Relaxed crystal structures

KSi2As3 (C2/c), relaxed in r2SCAN:
{"group": "C2/c", "cell": {"a": 10.608, "b": 10.609, "c": 21.836, "beta": 97}, "sites": [["Si", "4e", 0, 0.0608, 0.25], ["Si", "4e", 0, 0.5643, 0.25], ["Si", "8f", 0.2483, 0.8126, 0.25], ["Si", "8f", 0.0313, 0.8125, 0.3746], ["Si", "8f", 0.2812, 0.0625, 0.3742], ["As", "8f", 0.8828, 0.9469, 0.318], ["As", "8f", 0.1514, 0.6782, 0.3179], ["As", "8f", 0.1327, 0.1966, 0.3171], ["As", "8f", 0.401, 0.9284, 0.3171], ["As", "8f", 0.1727, 0.9375, 0.4388], ["As", "8f", 0.9223, 0.6872, 0.4387], ["K", "8f", 0.9213, 0.1878, 0.4331], ["K", "8f", 0.1705, 0.4371, 0.4329]]}

RbSiAsTe (P63mc), relaxed in r2SCAN:
{"group": "P6_3mc", "cell": {"a": 11.925, "c": 6.262}, "sites": [["Rb", "6c", 0.4501, 0.5499, 0], ["Si", "6c", 0.1034, 0.8966, 0.4085], ["As", "6c", 0.1143, 0.8857, 0.0263], ["Te", "6c", 0.2213, 0.7787, 0.498]]}

CsSiAsTe (P63mc), relaxed in r2SCAN:
{"group": "P6_3mc", "cell": {"a": 12.112, "c": 6.362}, "sites": [["Cs", "6c", 0.4481, 0.5519, 0], ["Si", "6c", 0.1019, 0.8981, 0.4103], ["As", "6c", 0.1123, 0.8877, 0.0311], ["Te", "6c", 0.218, 0.782, 0.4997]]}

Cs2SnSi3As6 (C2/c), relaxed in r2SCAN:
{"group": "C2/c", "cell": {"a": 10.891, "b": 10.89, "c": 23.507, "beta": 96.53}, "sites": [["Si", "4e", 0, 0.0635, 0.25], ["Si", "4e", 0, 0.5604, 0.25], ["Si", "8f", 0.2514, 0.812, 0.2496], ["Sn", "8f", 0.0298, 0.8116, 0.3695], ["Si", "8f", 0.2789, 0.0614, 0.367], ["As", "8f", 0.8729, 0.9545, 0.3093], ["As", "8f", 0.1572, 0.67, 0.3088], ["As", "8f", 0.1317, 0.195, 0.314], ["As", "8f", 0.399, 0.9276, 0.3136], ["As", "8f", 0.182, 0.9479, 0.4329], ["As", "8f", 0.9085, 0.6748, 0.4325], ["Cs", "8f", 0.9238, 0.189, 0.4371], ["Cs", "8f", 0.17, 0.4374, 0.4296]]}

K2SnSi3As6 (C2/c), relaxed in r2SCAN:
{"group": "C2/c", "cell": {"a": 10.812, "b": 10.811, "c": 22.167, "beta": 96.85}, "sites": [["Si", "4e", 0, 0.0646, 0.25], ["Si", "4e", 0, 0.5596, 0.25], ["Si", "8f", 0.2522, 0.8118, 0.2494], ["Sn", "8f", 0.0319, 0.8118, 0.3767], ["Si", "8f", 0.2809, 0.0612, 0.3748], ["As", "8f", 0.8734, 0.9549, 0.313], ["As", "8f", 0.1586, 0.6695, 0.3124], ["As", "8f", 0.1324, 0.1955, 0.3188], ["As", "8f", 0.4006, 0.927, 0.318], ["As", "8f", 0.1847, 0.9471, 0.4442], ["As", "8f", 0.9122, 0.6751, 0.4432], ["K", "8f", 0.9245, 0.1905, 0.4356], ["K", "8f", 0.1675, 0.4364, 0.4277]]}

RbKSnSi3As6 (C2/c), relaxed in r2SCAN:
{"group": "C2/c", "cell": {"a": 10.826, "b": 10.826, "c": 22.475, "beta": 96.92}, "sites": [["Si", "4e", 0, 0.0644, 0.25], ["Si", "4e", 0, 0.5606, 0.25], ["Si", "8f", 0.252, 0.8118, 0.25], ["Sn", "8f", 0.0316, 0.8125, 0.3756], ["Si", "8f", 0.2807, 0.062, 0.3726], ["As", "8f", 0.873, 0.9545, 0.3119], ["As", "8f", 0.1579, 0.6697, 0.3122], ["As", "8f", 0.1328, 0.1963, 0.3173], ["As", "8f", 0.401, 0.9281, 0.317], ["As", "8f", 0.1851, 0.9491, 0.4416], ["As", "8f", 0.9112, 0.6751, 0.4409], ["Rb", "8f", 0.9231, 0.189, 0.4353], ["K", "8f", 0.1673, 0.4348, 0.4288]]}

K4SnSi7As12 (C2/c), relaxed in r2SCAN:
{"group": "C2/c", "cell": {"a": 10.788, "b": 10.674, "c": 21.913, "beta": 96.31}, "sites": [["Sn", "4e", 0, 0.0698, 0.25], ["Si", "4e", 0, 0.5665, 0.25], ["Si", "8f", 0.2435, 0.8177, 0.2445], ["Si", "8f", 0.0359, 0.8094, 0.3754], ["Si", "8f", 0.2869, 0.0602, 0.3751], ["As", "8f", 0.8809, 0.9432, 0.3265], ["As", "8f", 0.1522, 0.6821, 0.3141], ["As", "8f", 0.1457, 0.2077, 0.3257], ["As", "8f", 0.3961, 0.9268, 0.3131], ["As", "8f", 0.1748, 0.9354, 0.4385], ["As", "8f", 0.9375, 0.6726, 0.4389], ["K", "8f", 0.919, 0.1929, 0.4332], ["K", "8f", 0.1705, 0.4415, 0.4358]]}

K2SnSi3As6 (C2/c), relaxed in r2SCAN:
{"group": "C2/c", "cell": {"a": 10.986, "b": 10.792, "c": 21.908, "beta": 97.24}, "sites": [["Sn", "4e", 0, 0.0667, 0.25], ["Sn", "4e", 0, 0.5593, 0.25], ["Si", "8f", 0.2417, 0.8129, 0.25], ["Si", "8f", 0.0319, 0.813, 0.3772], ["Si", "8f", 0.282, 0.0627, 0.3765], ["As", "8f", 0.8781, 0.939, 0.3229], ["As", "8f", 0.1586, 0.687, 0.323], ["As", "8f", 0.1487, 0.2089, 0.3215], ["As", "8f", 0.3874, 0.9166, 0.3214], ["As", "8f", 0.1605, 0.9513, 0.4396], ["As", "8f", 0.9352, 0.6742, 0.4395], ["K", "8f", 0.9247, 0.1846, 0.4349], ["K", "8f", 0.1676, 0.4406, 0.4346]]}

KNaSnSi3As6 (C2/c), relaxed in r2SCAN:
{"group": "C2/c", "cell": {"a": 10.957, "b": 10.819, "c": 21.297, "beta": 97.95}, "sites": [["Sn", "4e", 0, 0.0619, 0.25], ["Sn", "4e", 0, 0.5577, 0.25], ["Si", "8f", 0.2418, 0.8096, 0.2492], ["Si", "8f", 0.0369, 0.8094, 0.3819], ["Si", "8f", 0.2846, 0.0591, 0.3791], ["As", "8f", 0.8796, 0.9346, 0.3263], ["As", "8f", 0.1612, 0.6842, 0.325], ["As", "8f", 0.1497, 0.2066, 0.3241], ["As", "8f", 0.3888, 0.9142, 0.3225], ["As", "8f", 0.1672, 0.9495, 0.4453], ["As", "8f", 0.9452, 0.6624, 0.444], ["K", "8f", 0.9347, 0.1776, 0.4325], ["Na", "8f", 0.1455, 0.4683, 0.441]]}

KNaSnSi3As6 (P-1), relaxed in r2SCAN:
{"group": "P-1", "cell": {"a": 7.663, "b": 7.695, "c": 21.186, "alpha": 84.67, "beta": 95.68, "gamma": 90.96}, "sites": [["Sn", "2i", 0.074, 0.0618, 0.2605], ["Sn", "2i", 0.566, 0.5581, 0.2606], ["Si", "2i", 0.0613, 0.5666, 0.2583], ["Si", "2i", 0.5776, 0.0543, 0.2584], ["Si", "2i", 0.8552, 0.7764, 0.391], ["Si", "2i", 0.7842, 0.8435, 0.1275], ["Si", "2i", 0.3546, 0.7779, 0.3904], ["Si", "2i", 0.7841, 0.3432, 0.1282], ["As", "2i", 0.823, 0.0579, 0.3353], ["As", "2i", 0.0666, 0.815, 0.1838], ["As", "2i", 0.8574, 0.5232, 0.3352], ["As", "2i", 0.5322, 0.8434, 0.1839], ["As", "2i", 0.37, 0.0586, 0.3341], ["As", "2i", 0.0662, 0.3518, 0.1852], ["As", "2i", 0.3095, 0.5253, 0.3341], ["As", "2i", 0.5329, 0.3057, 0.1853], ["As", "2i", 0.123, 0.809, 0.4545], ["As", "2i", 0.7875, 0.1106, 0.0627], ["As", "2i", 0.6205, 0.7121, 0.4541], ["As", "2i", 0.7453, 0.6088, 0.0628], ["Na", "2i", 0.1173, 0.212, 0.4364], ["Na", "2i", 0.6131, 0.3181, 0.4361], ["K", "2i", 0.2626, 0.1088, 0.0675], ["K", "2i", 0.2736, 0.6076, 0.0678]]}
